Relaxed structures from a DFT study of a Si dangling bond (backed by three Si) near the interface of SiO2 on Si0.75Ge0.25(001) strained to Si

They can include metastable forms and reference structures, such as a clean host or a free molecule. Learned potentials proposed many of the starting structures, and made any amorphous part.

A reaction's end (Ge20H6O69Si113, charge +1, net moment 1 μB), relaxed in r2SCAN:
208
Lattice="10.8886 0 0 0 10.8886 0 0.5327 0.1803 30.2467" pbc="T T T"
O 2.835 8.163 0.137
O 8.33 2.694 0.232
Si 8.812 9.167 0.525
Si 4.413 4.106 0.624
Si 1.738 7.028 0.6
Si 3.948 9.293 0.613
Si 1.251 1.189 0.659
Si 7.235 1.573 0.747
Si 7.384 7.271 0.749
Si 9.463 3.75 0.803
H 10.294 8.731 1.08
Si 2.833 0.01 1.942
Si 2.853 5.366 1.866
Si 5.569 8.165 1.936
Si 5.68 2.76 2.038
Si 8.341 5.483 1.958
Si 0.086 2.586 2.127
Si 8.265 10.855 2.082
Si 0.325 8.019 2.188
Si 4.215 1.386 3.305
Si 1.511 4.039 3.313
Si 4.219 6.745 3.275
Si 7.006 4.124 3.394
Si 9.666 6.764 3.41
Si 6.86 9.514 3.391
Si 1.547 9.578 3.417
Si 9.659 1.253 3.48
Si 2.888 2.737 4.709
Si 2.912 8.139 4.695
Si 8.296 8.18 4.726
Si 8.335 2.72 4.754
Ge 0.161 5.374 4.769
Ge 5.556 5.423 4.754
Ge 5.515 10.892 4.768
Ge 0.131 10.816 4.862
Ge 1.545 6.812 6.143
Ge 1.536 1.387 6.163
Ge 6.945 1.387 6.16
Si 9.668 4.027 6.177
Si 4.202 4.056 6.157
Ge 6.955 6.821 6.158
Si 4.186 9.492 6.158
Si 9.621 9.461 6.201
Si 5.565 2.736 7.544
Si 2.884 5.424 7.549
Si 8.318 5.407 7.523
Si 11.015 8.137 7.54
Si 5.563 8.179 7.544
Si 2.86 10.859 7.54
Si 8.301 10.873 7.549
Si 0.139 2.713 7.567
Si 4.202 1.367 8.876
Si 9.648 1.356 8.921
Si 1.525 4.056 8.904
Si 6.96 4.066 8.901
Si 4.215 6.816 8.916
Si 9.664 6.771 8.887
Si 1.49 9.5 8.893
Si 6.932 9.524 8.906
Si 8.31 8.147 10.226
Si 2.897 2.725 10.276
Si 8.31 2.734 10.298
Ge 5.585 5.425 10.295
Ge 11.017 5.392 10.282
Si 2.861 8.187 10.282
Ge 11.007 10.848 10.3
Ge 5.537 10.899 10.279
Ge 1.544 1.361 11.686
Ge 6.901 1.408 11.711
Si 4.229 4.059 11.7
Si 9.665 4.053 11.712
Ge 1.524 6.784 11.683
Ge 6.987 6.821 11.704
Si 9.607 9.461 11.651
Si 4.175 9.556 11.69
Si 10.947 8.097 13.016
Si 5.566 8.227 13.005
Si 8.234 10.814 12.99
Si 11.049 2.71 13.055
Si 2.922 5.424 13.076
Si 8.345 5.423 13.104
Si 2.869 10.896 13.142
Si 5.547 2.777 13.169
Si 9.613 1.282 14.255
Si 1.428 9.425 14.324
Si 1.563 4.053 14.416
Si 4.276 6.88 14.381
Si 6.888 9.523 14.435
Si 6.984 4.132 14.513
Si 9.655 6.796 14.507
Si 4.193 1.416 14.567
Si 10.906 10.749 15.593
Si 8.384 2.648 15.706
Si 2.815 8.155 15.709
Ge 11.101 5.41 15.825
Si 8.282 8.218 15.81
Ge 5.778 5.74 15.854
Ge 5.589 10.916 15.91
Si 3.034 2.97 15.953
O 1.079 0.896 16.293
Si 10.084 3.618 16.987
Si 4.215 4.601 17.094
Si 1.822 6.576 17.135
Si 3.962 9.617 17.098
Si 9.427 9.758 17.104
Si 7.307 1.164 17.161
Si 0.816 2.006 17.447
O 2.325 2.622 17.451
Ge 6.945 7.189 17.506
O 3.034 5.605 17.658
O 8.376 10.905 17.655
H 3.027 10.547 17.791
H 9.649 3.989 18.345
O 5.026 3.979 18.359
O 1.113 7.22 18.45
O 10.003 8.972 18.423
O 6.814 2.017 18.46
Si 5.35 8.585 18.618
O 11.199 1.206 18.76
Si 6.332 3.416 19.118
O 7.558 4.486 19.149
O 9.6 6.426 19.199
Si 10.64 7.682 19.182
Si 8.018 6.039 19.383
O 5.943 9.883 19.457
O 4.77 7.554 19.765
Si 10.923 1.26 20.35
O 5.863 3.135 20.622
O 9.335 1.212 20.723
O 11.044 8.157 20.674
O 0.679 2.636 20.864
O 4.644 0.826 21.012
O 7.74 6.351 20.966
Si 5.64 10.446 20.954
O 0.702 10.804 20.978
O 3.264 3.02 21.224
Si 4.565 7.706 21.371
Si 4.714 2.38 21.465
O 1.585 5.007 21.615
Si 10.93 9.467 21.617
O 7.036 10.936 21.579
O 3.035 7.311 21.714
Si 8.594 0.288 21.843
Si 1.781 3.386 21.768
O 4.932 9.236 21.778
O 9.349 9.745 21.867
O 5.52 6.714 22.207
Si 7.013 6.142 22.404
Si 2.326 6.112 22.534
O 6.983 4.586 22.871
O 5.194 2.565 23.005
O 0.775 9.195 23.023
O 8.742 1 23.283
O 1.515 2.859 23.271
O 3.478 5.288 23.324
O 7.713 6.996 23.593
O 1.344 6.721 23.659
Si 6.194 3.538 23.832
H 1.969 3.276 24.011
Si 0.663 8.086 24.184
O 10.023 7.761 24.511
Si 8.083 1.249 24.725
O 7.197 2.601 24.684
O 5.332 4.405 24.9
Si 3.916 5.168 24.861
Si 8.575 7.25 24.933
O 7.178 10.842 25.147
O 2.732 4.268 25.522
O 1.358 8.639 25.52
O 4.032 6.618 25.555
O 9.304 1.484 25.767
O 8.696 5.851 25.765
O 7.945 8.4 25.896
O 5.423 8.866 25.954
Si 6.872 9.589 26.135
H 2.795 10.646 26.111
O 0.732 2.78 26.389
Si 4.527 7.699 26.652
Si 2.128 9.466 26.668
Si 2.029 3.636 26.825
Si 10.138 2.304 26.869
O 9.322 3.662 27.245
Si 8.956 5.247 27.239
O 3.237 8.441 27.302
O 3.116 2.678 27.54
O 6.918 10.209 27.643
O 5.331 4.172 27.666
O 1.656 4.854 27.819
O 5.375 6.867 27.772
O 1.065 9.973 27.797
O 10.186 6.078 27.931
O 5.345 1.47 27.988
O 10.37 1.263 28.106
O 7.614 5.465 28.117
Si 4.557 2.858 28.237
Si 6.02 5.49 28.336
Si 6.137 0.249 28.706
Si 0.577 5.561 28.782
Si 10.964 10.796 28.764
O 9.758 9.792 29.258
O 5.102 10.197 29.531
O 1.339 6.758 29.571
O 7.213 0.931 29.7
H 2.326 2.197 29.826
O 4.364 3.155 29.826
O 10.918 4.45 29.815
O 5.754 5.393 29.947
O 0.808 0.258 30.17

A reaction's end (Ge20H6O69Si113, charge +1, net moment 1 μB), relaxed in HSE06:
208
Lattice="10.8886 0 0 0 10.8886 0 0.5327 0.1803 30.2467" pbc="T T T"
O 2.828 8.192 0.181
O 8.334 2.71 0.278
Si 4.417 4.124 0.625
Si 1.67 7.096 0.598
Si 3.948 9.315 0.636
Si 1.289 1.267 0.702
Si 9.156 9.106 0.745
Si 7.256 1.563 0.763
Si 9.453 3.778 0.846
Si 7.467 7.374 0.772
Si 2.833 5.419 1.857
Si 2.827 0.03 1.978
Si 8.328 5.522 1.984
Si 0.103 8.2 1.972
Si 5.594 8.2 1.951
Si 5.683 2.768 2.053
Si 8.301 10.847 2.101
Si 0.067 2.603 2.178
Si 4.217 1.402 3.317
Si 1.516 4.069 3.312
Si 4.213 6.779 3.259
Si 1.477 9.547 3.341
Si 7.002 4.146 3.392
Si 9.709 6.807 3.376
Si 6.863 9.549 3.405
Si 9.622 1.281 3.51
Si 2.884 2.758 4.714
Ge 5.541 5.449 4.749
Si 2.879 8.17 4.663
Si 8.306 8.186 4.716
Si 8.317 2.756 4.783
Ge 0.152 5.408 4.759
Ge 0.13 10.817 4.844
Ge 5.514 10.913 4.787
Ge 1.524 1.394 6.145
Ge 1.543 6.83 6.128
Ge 6.951 6.839 6.144
Si 4.162 9.502 6.135
Ge 6.936 1.407 6.171
Si 4.198 4.078 6.151
Si 9.671 4.059 6.172
Si 9.615 9.477 6.189
Si 2.877 5.443 7.548
Si 8.313 5.427 7.525
Si 5.547 8.195 7.533
Si 11.011 8.152 7.536
Si 2.852 10.87 7.537
Si 11.018 2.725 7.562
Si 5.554 2.759 7.553
Si 8.297 10.885 7.552
Si 4.189 1.383 8.864
Si 9.64 1.371 8.912
Si 1.52 4.067 8.889
Si 6.956 4.082 8.894
Si 4.207 6.831 8.906
Si 9.656 6.792 8.876
Si 1.484 9.512 8.882
Si 6.921 9.533 8.891
Si 8.298 8.16 10.222
Si 2.886 2.737 10.274
Si 8.301 2.744 10.298
Ge 5.579 5.439 10.293
Ge 11.009 5.405 10.275
Si 2.852 8.198 10.281
Ge 5.529 10.912 10.274
Ge 10.999 10.859 10.297
Si 9.598 9.472 11.64
Ge 1.537 1.369 11.676
Ge 6.891 1.418 11.706
Si 4.222 4.067 11.688
Si 9.657 4.064 11.699
Ge 1.516 6.792 11.678
Ge 6.979 6.832 11.696
Si 4.164 9.568 11.678
Si 11.039 2.718 13.045
Si 10.935 8.108 13.013
Si 5.553 8.237 12.998
Si 8.226 10.817 12.987
Si 2.917 5.428 13.071
Si 8.336 5.43 13.097
Si 2.86 10.902 13.138
Si 5.533 2.785 13.167
Si 9.608 1.288 14.24
Si 1.423 9.434 14.317
Si 1.555 4.053 14.399
Si 4.267 6.886 14.369
Si 6.877 9.526 14.424
Si 6.974 4.138 14.499
Si 9.641 6.803 14.494
Si 4.18 1.419 14.558
Si 10.893 10.754 15.584
Si 8.375 2.649 15.685
Si 2.808 8.158 15.699
Ge 11.091 5.411 15.8
Ge 5.772 5.747 15.843
Si 8.258 8.213 15.802
Si 3.015 2.972 15.944
Ge 5.578 10.916 15.9
O 1.055 0.89 16.305
Si 10.071 3.623 16.961
Si 7.299 1.167 17.141
Si 4.204 4.601 17.076
Si 1.812 6.573 17.115
Si 3.958 9.611 17.093
Si 9.408 9.753 17.081
Si 0.798 2.012 17.446
O 2.305 2.626 17.433
Ge 6.935 7.181 17.511
O 3.023 5.604 17.632
O 8.366 10.907 17.625
H 3.021 10.541 17.777
O 5.024 3.981 18.331
H 9.623 4.01 18.309
O 6.806 2.027 18.43
O 1.093 7.214 18.419
O 9.989 8.959 18.387
Si 5.334 8.575 18.624
O 11.184 1.239 18.769
Si 6.318 3.414 19.104
O 7.544 4.481 19.145
O 9.588 6.427 19.19
Si 10.629 7.681 19.16
Si 8.014 6.027 19.392
O 5.923 9.871 19.454
O 4.758 7.546 19.767
Si 10.916 1.265 20.36
O 5.833 3.118 20.596
O 11.046 8.169 20.638
O 9.331 1.209 20.733
O 0.67 2.634 20.887
O 4.643 0.805 21.014
O 7.752 6.326 20.974
Si 5.636 10.427 20.956
O 0.699 10.804 20.963
O 3.253 2.988 21.243
Si 4.57 7.687 21.377
Si 4.707 2.358 21.463
O 1.592 4.987 21.641
Si 10.932 9.464 21.599
O 7.039 10.91 21.56
O 3.049 7.28 21.726
Si 8.592 0.269 21.84
Si 1.778 3.368 21.794
O 4.934 9.217 21.779
O 9.352 9.732 21.843
O 5.539 6.702 22.2
Si 7.026 6.124 22.415
Si 2.332 6.095 22.557
O 6.981 4.568 22.874
O 5.21 2.542 22.99
O 0.778 9.183 22.997
O 8.731 0.96 23.283
O 1.509 2.835 23.289
O 3.472 5.272 23.355
O 7.73 6.97 23.601
O 1.341 6.722 23.658
Si 6.2 3.51 23.829
H 1.954 3.241 24.037
Si 0.668 8.092 24.177
O 10.028 7.775 24.504
Si 8.085 1.218 24.73
O 7.203 2.57 24.672
O 5.329 4.359 24.898
Si 3.918 5.128 24.887
Si 8.595 7.238 24.94
O 7.183 10.818 25.164
O 2.741 4.222 25.548
O 1.375 8.657 25.495
O 4.054 6.576 25.573
O 9.314 1.457 25.751
O 8.744 5.839 25.759
O 7.953 8.381 25.901
O 5.439 8.836 25.963
H 2.838 10.629 26.106
Si 6.881 9.568 26.153
O 0.759 2.697 26.395
Si 4.54 7.671 26.657
Si 2.149 9.458 26.658
Si 2.032 3.579 26.844
Si 10.154 2.248 26.868
O 9.365 3.627 27.223
Si 8.976 5.204 27.225
O 3.244 8.414 27.284
O 3.119 2.64 27.579
O 5.302 4.162 27.664
O 6.918 10.194 27.658
O 1.621 4.786 27.826
O 5.392 6.845 27.775
O 1.09 9.966 27.779
O 10.181 6.04 27.948
O 5.365 1.462 27.998
O 10.346 1.197 28.098
O 7.607 5.381 28.06
Si 4.567 2.84 28.254
Si 6.026 5.462 28.328
Si 6.156 0.246 28.725
Si 0.582 5.54 28.792
Si 11.021 10.779 28.789
O 9.921 9.758 29.421
O 1.392 6.734 29.524
H 7.719 7.312 29.588
O 5.116 10.211 29.56
O 7.225 0.945 29.711
O 4.406 3.147 29.841
O 10.923 4.479 29.874
O 5.778 5.378 29.939
H 2.377 2.391 29.981
O 0.955 0.354 30.101

A reaction's end (Ge20H6O69Si113, charge +1, net moment 1 μB), relaxed in HSE06:
208
Lattice="10.8886 0 0 0 10.8886 0 0.5327 0.1803 30.2467" pbc="T T T"
O 8.33 2.656 0.234
O 2.794 8.176 0.169
Si 4.405 4.142 0.632
Si 1.657 7.073 0.628
Si 3.91 9.302 0.63
Si 1.326 1.219 0.714
Si 9.639 3.478 0.68
Si 9.157 9.117 0.731
Si 7.222 1.522 0.767
Si 7.425 7.436 0.827
H 9.049 4.891 1.197
Si 2.829 5.418 1.872
Si 5.67 2.765 2.032
Si 0.091 8.204 1.966
Si 5.537 8.207 1.962
Si 2.835 10.89 1.998
Si 8.283 10.832 2.098
Si 0.123 2.527 2.233
Si 8.151 5.729 2.225
Si 4.214 1.401 3.328
Si 1.517 4.083 3.335
Si 4.199 6.768 3.291
Si 6.968 4.09 3.443
Si 1.464 9.537 3.363
Si 6.849 9.538 3.413
Si 9.597 1.251 3.533
Si 9.74 6.874 3.464
Si 2.878 2.753 4.721
Si 2.866 8.166 4.676
Si 8.327 2.74 4.808
Ge 0.153 5.401 4.792
Ge 5.53 5.446 4.775
Si 8.284 8.215 4.759
Ge 5.506 10.913 4.794
Ge 0.124 10.811 4.859
Si 4.154 9.5 6.149
Ge 1.519 1.393 6.163
Ge 6.929 1.401 6.194
Si 4.184 4.069 6.177
Si 9.664 4.057 6.201
Ge 1.545 6.831 6.16
Ge 6.946 6.837 6.173
Si 9.609 9.49 6.228
Si 8.306 5.425 7.54
Si 5.537 8.196 7.542
Si 11.002 8.151 7.549
Si 2.846 10.869 7.541
Si 11.017 2.723 7.573
Si 5.547 2.754 7.563
Si 2.874 5.441 7.564
Si 8.291 10.891 7.574
Si 4.184 1.377 8.879
Si 9.638 1.375 8.934
Si 1.514 4.066 8.908
Si 6.949 4.08 8.911
Si 4.205 6.831 8.924
Si 9.652 6.788 8.894
Si 1.479 9.512 8.896
Si 6.913 9.532 8.907
Si 8.294 8.16 10.225
Si 2.884 2.736 10.276
Si 8.298 2.748 10.304
Ge 5.574 5.439 10.299
Ge 11.004 5.403 10.282
Si 2.847 8.2 10.284
Ge 5.523 10.91 10.279
Ge 10.996 10.859 10.303
Si 9.594 9.47 11.648
Ge 1.535 1.369 11.685
Ge 6.889 1.417 11.713
Si 4.217 4.066 11.696
Si 9.653 4.065 11.711
Ge 1.513 6.793 11.685
Ge 6.977 6.832 11.704
Si 4.16 9.567 11.688
Si 11.037 2.719 13.046
Si 10.933 8.108 13.012
Si 5.551 8.236 12.996
Si 8.223 10.818 12.986
Si 2.913 5.429 13.07
Si 8.334 5.431 13.099
Si 2.858 10.903 13.14
Si 5.531 2.784 13.166
Si 9.608 1.287 14.241
Si 1.42 9.433 14.318
Si 1.553 4.054 14.401
Si 4.267 6.885 14.369
Si 6.874 9.526 14.424
Si 6.972 4.137 14.5
Si 9.641 6.804 14.495
Si 4.179 1.42 14.561
Si 10.893 10.755 15.581
Si 8.373 2.65 15.681
Si 2.808 8.158 15.696
Ge 11.09 5.413 15.8
Ge 5.771 5.747 15.84
Si 8.26 8.217 15.796
Si 3.014 2.972 15.941
Ge 5.576 10.916 15.899
O 1.059 0.887 16.304
Si 10.07 3.621 16.958
Si 7.299 1.167 17.137
Si 4.202 4.602 17.073
Si 1.813 6.573 17.11
Si 3.957 9.612 17.092
Si 9.408 9.756 17.078
Si 0.799 2.012 17.439
O 2.305 2.626 17.433
Ge 6.936 7.185 17.502
O 3.024 5.605 17.633
O 8.366 10.909 17.626
H 3.022 10.54 17.782
O 5.022 3.983 18.331
H 9.622 4.003 18.308
O 6.809 2.029 18.428
O 1.097 7.218 18.416
O 9.989 8.962 18.386
Si 5.34 8.579 18.617
O 11.184 1.238 18.765
Si 6.32 3.417 19.097
O 7.544 4.487 19.146
O 9.592 6.427 19.184
Si 10.631 7.681 19.151
Si 8.016 6.033 19.38
O 5.928 9.875 19.454
O 4.772 7.549 19.767
Si 10.914 1.268 20.353
O 5.838 3.12 20.592
O 11.047 8.167 20.633
O 9.329 1.214 20.732
O 0.666 2.638 20.881
O 4.64 0.808 21.013
O 7.758 6.339 20.965
Si 5.636 10.433 20.951
O 0.693 10.807 20.965
O 3.254 2.995 21.232
Si 4.58 7.694 21.373
Si 4.708 2.364 21.453
O 1.595 4.993 21.632
Si 10.925 9.463 21.588
O 7.035 10.923 21.565
O 3.057 7.289 21.719
Si 8.591 0.269 21.832
Si 1.778 3.372 21.779
O 4.938 9.223 21.779
O 9.343 9.728 21.828
O 5.549 6.713 22.206
Si 7.037 6.13 22.403
Si 2.339 6.1 22.542
O 6.995 4.571 22.857
O 5.207 2.554 22.983
O 0.759 9.181 22.994
O 8.743 0.946 23.285
O 1.515 2.842 23.278
O 3.487 5.279 23.334
O 7.743 6.962 23.603
O 1.354 6.723 23.653
Si 6.211 3.516 23.81
H 1.993 3.236 24.012
Si 0.671 8.088 24.169
O 10.041 7.754 24.529
Si 8.086 1.218 24.721
O 7.211 2.573 24.655
O 5.355 4.377 24.885
Si 3.934 5.123 24.861
Si 8.595 7.237 24.944
O 7.176 10.825 25.164
O 2.772 4.176 25.496
O 1.383 8.666 25.482
O 4.037 6.558 25.579
O 9.31 1.46 25.754
O 8.728 5.847 25.788
O 7.951 8.389 25.895
O 5.432 8.824 25.936
Si 6.868 9.566 26.139
H 2.847 10.638 26.105
O 0.747 2.724 26.401
Si 4.534 7.666 26.644
Si 2.155 9.464 26.646
Si 2.043 3.592 26.804
Si 10.145 2.259 26.866
O 9.338 3.626 27.235
Si 8.96 5.208 27.248
O 3.244 8.417 27.277
O 3.108 2.67 27.589
O 6.88 10.183 27.649
O 5.324 4.165 27.672
O 1.66 4.864 27.722
O 5.392 6.854 27.769
O 1.092 9.972 27.767
O 5.341 1.464 28.007
O 10.173 6.018 27.99
O 10.352 1.21 28.1
O 7.613 5.419 28.114
Si 4.563 2.854 28.257
Si 6.022 5.478 28.339
Si 6.118 0.23 28.719
Si 0.613 5.507 28.749
Si 11.025 10.781 28.777
O 9.92 9.762 29.407
O 1.364 6.662 29.579
O 5.074 10.198 29.551
O 7.192 0.91 29.714
O 11.017 4.298 29.732
O 4.396 3.169 29.842
O 5.758 5.406 29.948
H 2.394 2.374 30.013
O 0.953 0.349 30.097
